Relaxed structures from a DFT study of As on N's site at the inversion domain boundary of the type IDB* on (10-10) in AlN (P63mc)

They can include metastable forms and reference structures, such as a clean host or a free molecule. Learned potentials proposed many of the starting structures, and made any amorphous part.

A guest at one site (Al168AsN167), relaxed in r2SCAN:
336
Lattice="9.3213 0 0 0 9.9579 0 0 0 37.7299" pbc="T T T"
N 3.141 3.043 0.754
N 6.213 3.037 0.849
N 9.286 3.043 0.754
Al 0.011 4.953 0.845
Al 3.095 4.953 0.845
N 3.139 8.027 0.828
N 6.213 8.021 0.848
N 9.288 8.027 0.828
Al 3.14 9.904 0.819
Al 9.286 9.904 0.819
Al 6.213 4.932 0.858
Al 6.213 9.928 0.851
Al 1.553 2.336 1.44
N 1.553 0.467 1.682
N 1.553 5.65 1.694
Al 4.666 7.42 1.749
Al 7.76 7.42 1.749
Al 1.553 7.528 1.705
N 4.66 0.562 1.757
N 7.767 0.562 1.757
Al 4.651 2.465 1.756
Al 7.775 2.465 1.756
N 4.654 5.517 1.76
N 7.772 5.517 1.76
As 1.552 3.094 3.539
N 4.687 8.029 3.537
N 7.74 8.029 3.537
Al 4.69 9.906 3.546
Al 7.736 9.906 3.546
Al 1.553 0.035 3.557
N 4.714 3.048 3.57
N 7.712 3.048 3.57
Al 4.65 4.957 3.572
Al 7.776 4.957 3.572
Al 1.552 5.363 3.556
N 1.553 8.037 3.552
N 3.16 0.466 4.502
N 9.267 0.466 4.502
N 6.213 0.56 4.475
Al 6.213 2.459 4.472
N 6.213 5.532 4.468
N 3.154 5.654 4.493
N 9.273 5.654 4.493
Al 6.213 7.42 4.456
Al 3.142 7.529 4.479
Al 9.284 7.529 4.479
Al 3.344 2.335 4.615
Al 9.082 2.335 4.615
N 6.213 3.049 6.282
N 3.161 3.055 6.338
N 9.266 3.055 6.338
Al 6.213 4.945 6.271
Al 3.116 4.954 6.258
Al 9.31 4.954 6.258
N 3.108 8.034 6.298
N 6.213 8.029 6.256
N 9.318 8.034 6.298
Al 3.114 9.902 6.319
Al 6.213 9.919 6.279
Al 9.312 9.902 6.319
N 1.553 0.559 7.141
Al 1.553 2.481 7.134
N 1.553 5.506 7.132
N 4.666 5.524 7.146
N 7.76 5.524 7.146
Al 1.553 7.425 7.139
Al 4.667 7.437 7.142
Al 7.759 7.437 7.142
N 4.67 0.548 7.163
N 7.756 0.548 7.163
Al 4.689 2.472 7.203
Al 7.737 2.472 7.203
Al 1.553 0.648 9.024
Al 4.664 0.628 9.044
Al 7.763 0.628 9.044
N 1.553 2.564 9.023
Al 1.553 5.603 9.017
Al 4.662 5.616 9.025
Al 7.765 5.616 9.025
N 1.553 7.524 9.017
N 4.662 7.537 9.022
N 7.764 7.537 9.022
N 4.671 2.547 9.064
N 7.756 2.547 9.064
N 0.004 0.048 9.893
N 3.101 0.048 9.893
N 6.213 0.042 9.909
Al 0 3.14 9.892
Al 3.105 3.14 9.892
Al 6.213 3.143 9.919
N 3.108 5.028 9.89
N 6.213 5.031 9.899
N 9.319 5.028 9.89
Al 0.002 8.115 9.88
Al 3.103 8.115 9.88
Al 6.213 8.114 9.89
Al 0.001 0.649 11.689
Al 3.104 0.649 11.689
Al 6.213 0.649 11.699
N 0.001 2.546 11.689
N 3.104 2.546 11.689
N 6.213 2.545 11.707
Al -0.001 5.629 11.685
Al 3.106 5.629 11.685
Al 6.213 5.63 11.693
N -0.001 7.525 11.681
N 3.106 7.525 11.681
N 6.213 7.524 11.688
N 1.553 0.055 12.578
N 4.657 0.056 12.58
N 7.77 0.056 12.58
Al 1.553 3.136 12.58
Al 4.656 3.135 12.585
Al 7.77 3.135 12.585
N 1.553 5.036 12.575
N 4.658 5.036 12.578
N 7.769 5.036 12.578
Al 1.553 8.113 12.574
Al 4.658 8.114 12.576
Al 7.768 8.114 12.576
Al 1.553 0.647 14.37
Al 4.658 0.647 14.372
Al 7.768 0.647 14.372
N 1.553 2.547 14.372
N 4.658 2.546 14.375
N 7.769 2.546 14.375
Al 1.553 5.627 14.368
Al 4.659 5.627 14.37
Al 7.768 5.627 14.37
N 1.553 7.525 14.368
N 4.659 7.525 14.369
N 7.768 7.525 14.369
N 0 0.057 15.263
N 3.105 0.057 15.263
N 6.213 0.057 15.262
Al 0 3.137 15.266
Al 3.105 3.137 15.266
Al 6.213 3.137 15.265
N 0 5.036 15.262
N 3.106 5.036 15.262
N 6.213 5.036 15.261
Al 0 8.116 15.262
Al 3.106 8.116 15.262
Al 6.213 8.116 15.262
Al 0 0.648 17.054
Al 3.106 0.648 17.054
Al 6.213 0.648 17.054
N 0 2.547 17.056
N 3.106 2.547 17.056
N 6.213 2.547 17.055
Al -0.001 5.627 17.053
Al 3.106 5.627 17.053
Al 6.213 5.627 17.053
N -0.001 7.526 17.054
N 3.106 7.526 17.054
N 6.213 7.526 17.053
N 1.553 0.058 17.947
N 4.66 0.058 17.946
N 7.767 0.058 17.946
Al 1.553 3.138 17.949
Al 4.66 3.138 17.948
Al 7.767 3.138 17.948
N 1.553 5.037 17.947
N 4.66 5.037 17.946
N 7.767 5.037 17.946
Al 1.553 8.117 17.947
Al 4.66 8.117 17.946
Al 7.767 8.117 17.946
Al 1.553 0.649 19.738
Al 4.66 0.649 19.738
Al 7.767 0.649 19.738
N 1.553 2.548 19.739
N 4.66 2.548 19.739
N 7.767 2.548 19.739
Al 1.553 5.628 19.738
Al 4.66 5.628 19.737
Al 7.767 5.628 19.737
N 1.553 7.527 19.738
N 4.66 7.527 19.738
N 7.767 7.527 19.738
N -0.001 0.059 20.63
N 3.106 0.058 20.63
N 6.213 0.059 20.63
Al -0.001 3.139 20.63
Al 3.106 3.139 20.63
Al 6.213 3.139 20.63
N -0.001 5.038 20.63
N 3.106 5.038 20.63
N 6.213 5.038 20.63
Al -0.001 8.118 20.63
Al 3.106 8.118 20.63
Al 6.213 8.118 20.63
Al -0.001 0.648 22.423
Al 3.106 0.648 22.423
Al 6.213 0.648 22.423
N -0.001 2.548 22.422
N 3.106 2.548 22.422
N 6.213 2.548 22.422
Al -0.001 5.627 22.422
Al 3.106 5.627 22.422
Al 6.213 5.627 22.422
N -0.001 7.527 22.422
N 3.106 7.527 22.422
N 6.213 7.527 22.422
N 1.553 0.059 23.314
N 4.66 0.059 23.314
N 7.767 0.059 23.314
Al 1.553 3.142 23.309
Al 4.66 3.142 23.309
Al 7.767 3.142 23.309
N 1.553 5.038 23.314
N 4.66 5.038 23.314
N 7.767 5.038 23.314
Al 1.553 8.121 23.309
Al 4.66 8.121 23.309
Al 7.767 8.121 23.309
Al 1.553 0.653 25.112
Al 4.66 0.653 25.112
Al 7.767 0.653 25.112
N 1.553 2.542 25.102
N 4.66 2.542 25.102
N 7.767 2.542 25.102
Al 1.553 5.632 25.111
Al 4.66 5.632 25.112
Al 7.767 5.632 25.112
N 1.553 7.521 25.102
N 4.66 7.521 25.103
N 7.767 7.521 25.103
N -0.001 0.069 25.972
N 3.106 0.069 25.972
N 6.213 0.069 25.972
Al 0 3.129 25.966
Al 3.106 3.129 25.966
Al 6.213 3.129 25.966
N -0.001 5.048 25.972
N 3.106 5.048 25.972
N 6.213 5.048 25.971
Al -0.001 8.107 25.967
Al 3.106 8.107 25.967
Al 6.213 8.107 25.967
N 0 3.03 27.843
N 3.106 3.03 27.843
N 6.213 3.03 27.843
Al 0 4.95 27.849
Al 3.106 4.95 27.849
Al 6.213 4.95 27.849
N 0 8.009 27.845
N 3.106 8.009 27.845
N 6.213 8.009 27.845
Al 0 9.929 27.849
Al 3.106 9.929 27.849
Al 6.213 9.929 27.849
N 1.553 0.557 28.715
N 4.659 0.557 28.713
N 7.767 0.557 28.713
Al 1.553 2.446 28.704
Al 4.659 2.446 28.701
Al 7.768 2.446 28.701
N 1.553 5.536 28.715
N 4.66 5.537 28.714
N 7.767 5.537 28.714
Al 1.553 7.425 28.707
Al 4.659 7.425 28.705
Al 7.767 7.425 28.705
N 1.553 3.04 30.501
N 4.659 3.04 30.497
N 7.768 3.04 30.497
Al 1.553 4.937 30.51
Al 4.659 4.937 30.507
Al 7.767 4.937 30.507
N 1.553 8.019 30.505
N 4.659 8.019 30.504
N 7.768 8.019 30.504
Al 1.553 9.915 30.509
Al 4.659 9.915 30.506
Al 7.768 9.915 30.506
N 3.107 0.551 31.396
N 6.213 0.55 31.392
N 9.32 0.551 31.396
Al 3.107 2.451 31.391
Al 6.213 2.451 31.383
Al 9.32 2.451 31.391
N 3.107 5.53 31.398
N 6.213 5.531 31.394
N 9.32 5.53 31.398
Al -0.001 7.43 31.398
Al 3.106 7.43 31.398
Al 6.213 7.43 31.394
N 3.108 3.041 33.182
N 6.213 3.043 33.169
N 9.318 3.041 33.182
Al 3.107 4.941 33.191
Al 6.213 4.941 33.186
Al 9.319 4.941 33.191
N 3.106 8.019 33.192
N 6.213 8.019 33.186
N 9.32 8.019 33.192
Al 3.107 9.918 33.189
Al 6.213 9.916 33.183
Al 9.32 9.918 33.189
N 1.553 0.55 34.081
N 4.663 0.551 34.079
N 7.763 0.551 34.079
Al 1.553 2.45 34.068
Al 4.669 2.451 34.065
Al 7.758 2.451 34.065
N 1.553 5.531 34.083
N 4.662 5.532 34.084
N 7.764 5.532 34.084
Al 1.553 7.43 34.087
Al 4.662 7.429 34.083
Al 7.765 7.429 34.083
N 4.682 3.046 35.847
N 7.745 3.046 35.847
N 1.553 3.039 35.857
Al 1.553 4.943 35.877
Al 4.665 4.944 35.878
Al 7.761 4.944 35.878
N 1.553 8.02 35.883
N 4.665 8.019 35.876
N 7.761 8.019 35.876
Al 1.553 9.919 35.875
Al 4.667 9.916 35.871
Al 7.759 9.916 35.871
Al 3.135 2.455 36.712
Al 9.291 2.455 36.712
N 3.114 0.555 36.759
N 6.213 0.552 36.781
N 9.313 0.555 36.759
Al 6.213 2.455 36.779
N 3.109 5.531 36.77
N 6.213 5.53 36.79
N 9.317 5.531 36.77
Al 3.112 7.426 36.77
Al 6.213 7.43 36.783
Al 9.314 7.426 36.77

A guest at one site (Al168AsN167), relaxed in r2SCAN:
336
Lattice="9.3213 0 0 0 9.9579 0 0 0 37.7299" pbc="T T T"
As -0.001 3.091 0.846
N 3.133 8.026 0.847
N 6.187 8.026 0.847
Al -0.001 0.032 0.863
N 3.162 3.045 0.878
N 6.158 3.045 0.878
Al 3.098 4.953 0.881
Al 6.223 4.953 0.881
Al -0.001 5.36 0.865
N -0.001 8.034 0.862
Al 3.137 9.902 0.854
Al 6.183 9.902 0.854
N 1.606 0.466 1.81
N 7.714 0.466 1.81
N 4.66 0.557 1.783
Al 4.66 2.458 1.786
N 4.66 5.528 1.78
N 1.601 5.65 1.803
N 7.719 5.65 1.803
Al 4.66 7.419 1.77
Al 1.589 7.526 1.793
Al 7.731 7.526 1.793
Al 1.791 2.337 1.926
Al 7.529 2.337 1.926
N 1.607 3.042 3.649
N 4.66 3.037 3.594
N 7.713 3.042 3.649
Al 4.66 4.945 3.579
Al 1.563 4.955 3.565
Al 7.757 4.955 3.565
N 1.556 8.026 3.609
N 4.66 8.019 3.569
N 7.765 8.026 3.609
Al 1.561 9.903 3.62
Al 4.66 9.919 3.581
Al 7.759 9.903 3.62
N -0.001 0.56 4.479
N 3.117 0.553 4.496
N 6.203 0.553 4.496
Al 3.135 2.449 4.536
Al 6.185 2.45 4.536
Al -0.001 2.459 4.469
N -0.001 5.517 4.466
N 3.112 5.531 4.484
N 6.208 5.531 4.484
Al -0.001 7.416 4.476
Al 3.113 7.422 4.478
Al 6.207 7.422 4.478
N -0.001 3.046 6.274
N 3.118 3.053 6.311
N 6.202 3.053 6.311
Al -0.001 4.934 6.272
Al 3.109 4.942 6.284
Al 6.211 4.942 6.284
N -0.001 8.027 6.269
N 3.11 8.025 6.274
N 6.21 8.025 6.274
Al -0.001 9.919 6.282
Al 3.111 9.913 6.293
Al 6.209 9.913 6.293
N 1.553 0.541 7.145
N 7.767 0.541 7.145
Al 1.55 2.463 7.146
Al 7.77 2.463 7.146
N 1.55 5.521 7.139
N 4.66 5.525 7.148
N 7.77 5.521 7.139
Al 1.552 7.44 7.136
Al 4.66 7.44 7.144
Al 7.768 7.44 7.136
N 4.66 0.541 7.16
Al 4.66 2.462 7.176
Al 1.552 0.637 9.025
Al 4.66 0.633 9.037
Al 7.768 0.637 9.025
N 1.552 2.557 9.024
N 4.66 2.552 9.044
N 7.768 2.557 9.024
Al 1.552 5.617 9.019
Al 4.66 5.619 9.026
Al 7.768 5.617 9.019
N 1.553 7.537 9.016
N 4.66 7.539 9.022
N 7.767 7.537 9.016
N 3.103 0.05 9.894
N 6.217 0.05 9.894
N -0.001 0.051 9.89
Al -0.001 3.142 9.883
Al 3.104 3.142 9.888
Al 6.217 3.142 9.888
N -0.001 5.031 9.887
N 3.105 5.031 9.888
N 6.215 5.031 9.888
Al -0.001 8.12 9.878
Al 3.105 8.119 9.881
Al 6.215 8.119 9.881
Al -0.001 0.652 11.684
Al 3.105 0.652 11.686
Al 6.215 0.652 11.686
N -0.001 2.548 11.681
N 3.105 2.548 11.684
N 6.215 2.548 11.684
Al -0.001 5.631 11.681
Al 3.106 5.631 11.683
Al 6.214 5.631 11.683
N -0.001 7.527 11.677
N 3.106 7.527 11.679
N 6.214 7.527 11.679
N 1.552 0.058 12.573
N 4.66 0.059 12.572
N 7.768 0.058 12.573
Al 1.552 3.138 12.573
Al 4.66 3.137 12.572
Al 7.768 3.138 12.573
N 1.552 5.038 12.571
N 4.66 5.038 12.57
N 7.768 5.038 12.571
Al 1.552 8.116 12.57
Al 4.66 8.116 12.57
Al 7.768 8.116 12.57
Al 1.553 0.65 14.364
Al 4.66 0.65 14.364
Al 7.768 0.65 14.364
N 1.553 2.548 14.365
N 4.66 2.548 14.364
N 7.768 2.548 14.365
Al 1.553 5.629 14.363
Al 4.66 5.629 14.362
Al 7.767 5.629 14.363
N 1.553 7.527 14.363
N 4.66 7.527 14.362
N 7.768 7.527 14.363
N -0.001 0.059 15.256
N 3.107 0.059 15.255
N 6.214 0.059 15.255
Al -0.001 3.139 15.257
Al 3.107 3.139 15.256
Al 6.214 3.139 15.256
N -0.001 5.038 15.255
N 3.107 5.038 15.255
N 6.214 5.038 15.255
Al -0.001 8.118 15.256
Al 3.107 8.118 15.255
Al 6.214 8.118 15.255
Al -0.001 0.65 17.047
Al 3.107 0.65 17.046
Al 6.214 0.65 17.046
N -0.001 2.549 17.048
N 3.107 2.549 17.047
N 6.214 2.549 17.047
Al -0.001 5.629 17.046
Al 3.107 5.629 17.046
Al 6.214 5.629 17.046
N -0.001 7.528 17.047
N 3.107 7.528 17.047
N 6.214 7.528 17.047
N 1.553 0.059 17.939
N 4.66 0.059 17.939
N 7.767 0.059 17.939
Al 1.553 3.139 17.94
Al 4.66 3.139 17.94
Al 7.767 3.139 17.94
N 1.553 5.038 17.939
N 4.66 5.038 17.939
N 7.767 5.038 17.939
Al 1.553 8.118 17.94
Al 4.66 8.118 17.94
Al 7.767 8.118 17.94
Al 1.553 0.65 19.73
Al 4.66 0.65 19.73
Al 7.767 0.65 19.73
N 1.553 2.549 19.731
N 4.66 2.549 19.731
N 7.767 2.549 19.731
Al 1.553 5.629 19.73
Al 4.66 5.629 19.73
Al 7.767 5.629 19.73
N 1.553 7.528 19.731
N 4.66 7.528 19.731
N 7.767 7.528 19.731
N 0 0.06 20.623
N 3.107 0.06 20.623
N 6.214 0.06 20.623
Al 0 3.14 20.622
Al 3.107 3.14 20.623
Al 6.214 3.14 20.623
N 0 5.039 20.622
N 3.107 5.039 20.623
N 6.214 5.039 20.623
Al 0 8.119 20.623
Al 3.107 8.119 20.623
Al 6.214 8.119 20.623
Al 0 0.649 22.415
Al 3.107 0.649 22.415
Al 6.214 0.649 22.415
N 0 2.549 22.414
N 3.107 2.549 22.414
N 6.214 2.549 22.414
Al 0 5.628 22.415
Al 3.107 5.628 22.415
Al 6.214 5.628 22.415
N 0 7.528 22.414
N 3.107 7.528 22.415
N 6.214 7.528 22.415
N 1.553 0.06 23.307
N 4.66 0.06 23.307
N 7.767 0.06 23.307
Al 1.553 3.143 23.301
Al 4.66 3.143 23.301
Al 7.768 3.143 23.301
N 1.553 5.039 23.306
N 4.66 5.039 23.306
N 7.768 5.039 23.306
Al 1.553 8.122 23.302
Al 4.66 8.122 23.302
Al 7.768 8.122 23.302
Al 1.553 0.653 25.105
Al 4.66 0.653 25.105
Al 7.768 0.653 25.105
N 1.552 2.542 25.094
N 4.66 2.542 25.094
N 7.768 2.542 25.094
Al 1.553 5.633 25.104
Al 4.66 5.633 25.104
Al 7.768 5.633 25.104
N 1.553 7.521 25.096
N 4.66 7.521 25.096
N 7.768 7.521 25.096
N 0 0.069 25.966
N 3.106 0.069 25.964
N 6.214 0.069 25.964
Al 0 3.129 25.959
Al 3.106 3.13 25.956
Al 6.214 3.13 25.956
N 0 5.049 25.966
N 3.106 5.049 25.964
N 6.214 5.049 25.964
Al 0 8.107 25.962
Al 3.106 8.107 25.96
Al 6.214 8.107 25.96
N 0 3.03 27.836
N 3.105 3.03 27.832
N 6.215 3.03 27.832
Al 0 4.95 27.844
Al 3.106 4.95 27.842
Al 6.214 4.95 27.842
N 0 8.009 27.84
N 3.106 8.009 27.838
N 6.215 8.009 27.838
Al 0 9.928 27.844
Al 3.106 9.928 27.842
Al 6.215 9.928 27.842
N 1.553 0.557 28.708
N 4.66 0.556 28.704
N 7.767 0.557 28.708
Al 1.554 2.446 28.694
Al 4.66 2.445 28.687
Al 7.767 2.446 28.694
N 1.554 5.536 28.709
N 4.66 5.537 28.705
N 7.767 5.536 28.709
Al 1.553 7.425 28.701
Al 4.66 7.425 28.697
Al 7.767 7.425 28.701
N 1.555 3.039 30.491
N 4.66 3.041 30.477
N 7.765 3.039 30.491
Al 1.554 4.937 30.504
Al 4.66 4.937 30.499
Al 7.766 4.937 30.504
N 1.553 8.018 30.501
N 4.66 8.017 30.495
N 7.767 8.018 30.501
Al 1.554 9.914 30.503
Al 4.66 9.912 30.497
Al 7.766 9.914 30.503
N 0 0.549 31.39
N 3.11 0.549 31.388
N 6.21 0.549 31.388
Al 0 2.449 31.376
Al 3.116 2.451 31.372
Al 6.204 2.451 31.372
N 0 5.53 31.392
N 3.109 5.53 31.392
N 6.211 5.53 31.392
Al 0 7.43 31.395
Al 3.109 7.429 31.391
Al 6.211 7.429 31.391
N -0.001 3.037 33.166
N 3.129 3.044 33.156
N 6.191 3.044 33.156
Al -0.001 4.94 33.187
Al 3.112 4.942 33.188
Al 6.208 4.942 33.188
N -0.001 8.018 33.192
N 3.112 8.017 33.185
N 6.208 8.017 33.185
Al -0.001 9.917 33.185
Al 3.114 9.914 33.18
Al 6.206 9.914 33.18
Al 1.583 2.454 34.02
Al 7.738 2.454 34.02
N 4.66 0.55 34.09
N 1.561 0.553 34.068
N 7.759 0.553 34.068
Al 4.66 2.453 34.087
N 1.556 5.529 34.079
N 4.66 5.528 34.099
N 7.764 5.529 34.079
Al 1.559 7.424 34.079
Al 4.66 7.428 34.092
Al 7.761 7.424 34.079
N 1.588 3.041 35.792
N 7.732 3.041 35.792
N 4.66 3.035 35.888
Al 4.66 4.93 35.897
Al 1.542 4.951 35.884
Al 7.779 4.951 35.884
N 1.586 8.025 35.867
N 4.66 8.018 35.887
N 7.734 8.025 35.867
Al 1.587 9.902 35.858
Al 4.66 9.925 35.889
Al 7.733 9.902 35.858
Al -0.001 2.334 36.478
N -0.001 0.465 36.72
N -0.001 5.648 36.733
Al -0.001 7.526 36.745
N 3.107 0.559 36.796
N 6.214 0.559 36.796
Al 3.098 2.463 36.795
Al 6.222 2.463 36.795
N 3.101 5.515 36.8
N 6.219 5.515 36.8
Al 3.113 7.418 36.789
Al 6.207 7.418 36.789

A guest at one site (Al168AsN167), relaxed in r2SCAN:
336
Lattice="9.3213 0 0 0 9.9579 0 0 0 37.7299" pbc="T T T"
N 0 3.042 0.857
N 3.107 3.042 0.858
N 6.214 3.042 0.858
Al 0 4.941 0.858
Al 3.107 4.941 0.858
Al 6.214 4.941 0.858
N 0 8.021 0.858
N 3.107 8.021 0.858
N 6.214 8.021 0.858
Al 0 9.92 0.857
Al 3.107 9.92 0.858
Al 6.214 9.92 0.858
Al 1.553 2.451 1.749
Al 4.661 2.451 1.749
Al 7.768 2.451 1.749
N 1.553 0.553 1.75
N 4.661 0.552 1.75
N 7.768 0.553 1.75
N 1.553 5.532 1.75
N 4.661 5.532 1.75
N 7.768 5.532 1.75
Al 1.553 7.43 1.751
Al 4.661 7.43 1.751
Al 7.768 7.43 1.751
N 1.553 3.042 3.54
N 4.661 3.042 3.541
N 7.768 3.042 3.54
Al 1.553 4.942 3.543
Al 4.661 4.942 3.543
Al 7.768 4.942 3.543
N 1.553 8.021 3.542
N 4.661 8.021 3.543
N 7.768 8.021 3.542
Al 1.553 9.921 3.543
Al 4.661 9.921 3.543
Al 7.768 9.921 3.543
N 0 0.552 4.435
N 3.107 0.552 4.433
N 6.215 0.552 4.433
Al 0 2.449 4.429
Al 3.106 2.449 4.426
Al 6.215 2.449 4.426
N 0 5.531 4.436
N 3.107 5.531 4.434
N 6.214 5.531 4.434
Al 0 7.428 4.431
Al 3.106 7.427 4.43
Al 6.215 7.427 4.43
N 0 3.049 6.222
N 3.106 3.05 6.218
N 6.215 3.05 6.218
Al 0 4.939 6.234
Al 3.107 4.939 6.232
Al 6.214 4.939 6.232
N 0 8.028 6.225
N 3.106 8.028 6.223
N 6.215 8.028 6.223
Al 0 9.917 6.234
Al 3.106 9.916 6.231
Al 6.215 9.916 6.231
N 1.554 0.542 7.094
N 4.661 0.54 7.089
N 7.767 0.542 7.094
Al 1.554 2.461 7.084
Al 4.661 2.459 7.076
Al 7.767 2.461 7.084
N 1.554 5.523 7.095
N 4.661 5.524 7.091
N 7.767 5.523 7.095
Al 1.553 7.443 7.091
Al 4.661 7.444 7.087
Al 7.768 7.443 7.091
N 4.66 2.563 8.947
Al 1.555 0.643 8.974
Al 4.66 0.643 8.968
Al 7.766 0.643 8.974
N 1.556 2.564 8.961
N 7.765 2.564 8.961
Al 1.554 5.623 8.973
Al 4.66 5.625 8.967
Al 7.767 5.623 8.973
N 1.554 7.542 8.97
N 4.66 7.543 8.964
N 7.767 7.542 8.97
N 0 0.057 9.839
N 3.11 0.057 9.839
N 6.211 0.057 9.839
Al 0 3.148 9.814
Al 3.116 3.147 9.811
Al 6.205 3.147 9.811
N 0 5.038 9.837
N 3.11 5.037 9.835
N 6.211 5.037 9.835
Al 0 8.125 9.833
Al 3.109 8.127 9.829
Al 6.212 8.127 9.829
Al 0 0.656 11.635
Al 3.113 0.654 11.636
Al 6.208 0.655 11.636
N 3.129 2.55 11.599
N 6.192 2.55 11.599
N 0 2.556 11.61
Al 0 5.637 11.634
Al 3.115 5.64 11.629
Al 6.206 5.64 11.629
N 0 7.534 11.636
N 3.112 7.535 11.628
N 6.209 7.535 11.628
N 1.557 0.065 12.523
N 4.66 0.066 12.543
N 7.764 0.065 12.523
Al 1.583 3.139 12.462
Al 4.66 3.139 12.53
Al 7.738 3.139 12.463
N 1.561 5.041 12.512
N 4.66 5.044 12.534
N 7.76 5.041 12.512
Al 1.56 8.127 12.522
Al 4.66 8.122 12.535
Al 7.761 8.127 12.522
N 1.589 2.553 14.236
N 7.732 2.553 14.236
Al 1.542 0.643 14.329
Al 7.779 0.643 14.329
Al 4.661 0.664 14.341
N 4.66 2.559 14.331
Al 4.661 5.627 14.334
Al 1.588 5.65 14.302
Al 7.733 5.65 14.302
N 1.586 7.527 14.31
N 4.661 7.533 14.331
N 7.735 7.527 14.31
Al 0 3.259 14.921
N 3.102 0.079 15.244
N 6.219 0.079 15.244
Al 3.099 3.13 15.239
Al 6.222 3.13 15.239
N 3.107 5.034 15.24
N 6.214 5.034 15.24
N 0 5.129 15.164
Al 0 8.026 15.188
Al 3.114 8.134 15.233
Al 6.207 8.134 15.233
N 0 9.903 15.176
Al 0 0.234 17.038
As 0 2.503 17.019
Al 0 5.562 17.037
Al 3.137 5.65 17.027
Al 6.184 5.65 17.027
N 0 7.518 17.035
N 3.134 7.526 17.02
N 6.187 7.526 17.02
Al 3.098 0.641 17.054
Al 6.223 0.641 17.054
N 3.163 2.548 17.051
N 6.158 2.548 17.051
Al 4.661 8.132 17.945
N 4.661 0.065 17.954
Al 4.661 3.135 17.959
N 4.661 5.037 17.957
N 1.607 5.128 17.984
N 7.714 5.128 17.984
Al 1.59 8.026 17.967
Al 7.731 8.026 17.967
N 1.601 9.902 17.977
N 7.72 9.902 17.977
Al 1.792 3.257 18.1
Al 7.53 3.256 18.1
Al 1.563 0.64 19.738
Al 7.758 0.64 19.738
N 4.661 7.533 19.743
Al 4.661 0.649 19.752
N 1.607 2.551 19.822
N 4.661 2.557 19.767
N 7.714 2.551 19.822
Al 1.561 5.65 19.791
Al 4.661 5.634 19.753
Al 7.76 5.65 19.792
N 1.556 7.526 19.782
N 7.765 7.526 19.782
N 0 0.076 20.64
Al 0 3.133 20.648
N 3.113 0.063 20.658
N 6.208 0.063 20.658
Al 3.136 3.142 20.713
Al 6.185 3.142 20.713
N 0 5.034 20.652
N 3.118 5.041 20.669
N 6.203 5.041 20.669
Al 0 8.134 20.654
Al 3.114 8.127 20.656
Al 6.207 8.127 20.656
Al 0 0.656 22.441
Al 0 5.629 22.45
N 0 7.532 22.446
Al 3.11 0.648 22.454
Al 6.211 0.648 22.454
N 3.119 2.549 22.487
N 6.202 2.549 22.487
N 0 2.555 22.451
Al 3.112 5.635 22.461
Al 6.209 5.635 22.461
N 3.11 7.533 22.451
N 6.211 7.533 22.451
N 1.551 0.063 23.34
N 7.77 0.063 23.34
Al 1.551 3.145 23.345
Al 7.77 3.145 23.345
N 1.554 5.043 23.344
N 7.767 5.043 23.344
Al 1.553 8.125 23.336
Al 4.661 8.125 23.344
Al 7.768 8.125 23.336
N 4.661 0.06 23.35
Al 4.661 3.147 23.375
N 4.661 5.044 23.357
Al 1.552 0.655 25.14
Al 4.661 0.654 25.148
Al 7.769 0.655 25.14
N 1.552 2.545 25.139
N 7.769 2.545 25.139
Al 1.553 5.635 25.144
Al 7.768 5.635 25.144
N 1.553 7.524 25.131
N 4.661 7.525 25.138
N 7.768 7.524 25.131
N 4.661 2.543 25.157
Al 4.661 5.637 25.153
N 0 0.071 26.002
N 3.105 0.072 26.004
N 6.216 0.071 26.004
Al 0 3.131 26.003
Al 3.103 3.131 26.008
Al 6.218 3.131 26.008
N 0 5.052 26.005
N 3.105 5.051 26.008
N 6.216 5.051 26.008
Al 0 8.11 25.997
Al 3.105 8.111 26
Al 6.216 8.111 26
N 0 3.035 27.881
N 3.106 3.035 27.884
N 6.216 3.035 27.884
Al 0 4.954 27.884
Al 3.106 4.954 27.886
Al 6.215 4.954 27.886
N 0 8.012 27.876
N 3.106 8.012 27.878
N 6.215 8.012 27.878
Al 0 9.932 27.881
Al 3.106 9.932 27.882
Al 6.215 9.932 27.882
N 1.553 0.561 28.747
N 4.661 0.561 28.746
N 7.768 0.561 28.747
Al 1.552 2.45 28.741
Al 4.661 2.45 28.74
Al 7.769 2.45 28.741
N 1.553 5.541 28.749
N 4.661 5.54 28.749
N 7.768 5.541 28.749
Al 1.553 7.429 28.738
Al 4.661 7.429 28.738
Al 7.768 7.429 28.738
N 1.553 3.043 30.538
N 4.661 3.043 30.538
N 7.768 3.043 30.538
Al 1.553 4.939 30.542
Al 4.661 4.939 30.542
Al 7.768 4.939 30.542
N 1.553 8.022 30.536
N 4.661 8.022 30.536
N 7.768 8.022 30.536
Al 1.553 9.918 30.541
Al 4.661 9.918 30.54
Al 7.768 9.918 30.541
N 0 0.553 31.429
N 3.107 0.553 31.428
N 6.214 0.553 31.428
Al 0 2.454 31.429
Al 3.107 2.454 31.429
Al 6.214 2.454 31.429
N 0 5.533 31.43
N 3.107 5.533 31.429
N 6.214 5.533 31.429
Al 0 7.433 31.428
Al 3.107 7.433 31.427
Al 6.214 7.433 31.427
N 0 3.043 33.222
N 3.107 3.043 33.221
N 6.214 3.043 33.221
Al 0 4.941 33.221
Al 3.107 4.941 33.221
Al 6.214 4.941 33.221
N 0 8.022 33.221
N 3.107 8.022 33.22
N 6.214 8.022 33.22
Al 0 9.92 33.221
Al 3.107 9.92 33.22
Al 6.214 9.92 33.22
N 1.554 0.553 34.112
N 4.661 0.553 34.112
N 7.768 0.553 34.112
Al 1.554 2.452 34.113
Al 4.661 2.452 34.113
Al 7.768 2.452 34.113
N 1.554 5.532 34.113
N 4.661 5.532 34.113
N 7.768 5.532 34.113
Al 1.554 7.431 34.113
Al 4.661 7.431 34.113
Al 7.768 7.431 34.113
N 1.554 3.042 35.904
N 4.661 3.042 35.904
N 7.768 3.042 35.904
Al 1.553 4.941 35.904
Al 4.661 4.941 35.904
Al 7.768 4.941 35.904
N 1.553 8.021 35.904
N 4.661 8.021 35.904
N 7.768 8.021 35.904
Al 1.553 9.92 35.903
Al 4.661 9.92 35.904
Al 7.768 9.92 35.903
N 0 0.553 36.796
N 3.107 0.553 36.796
N 6.214 0.553 36.796
Al 0 2.452 36.797
Al 3.107 2.452 36.797
Al 6.214 2.452 36.797
N 0 5.532 36.796
N 3.107 5.532 36.797
N 6.214 5.532 36.797
Al 0 7.431 36.797
Al 3.107 7.431 36.797
Al 6.214 7.431 36.797
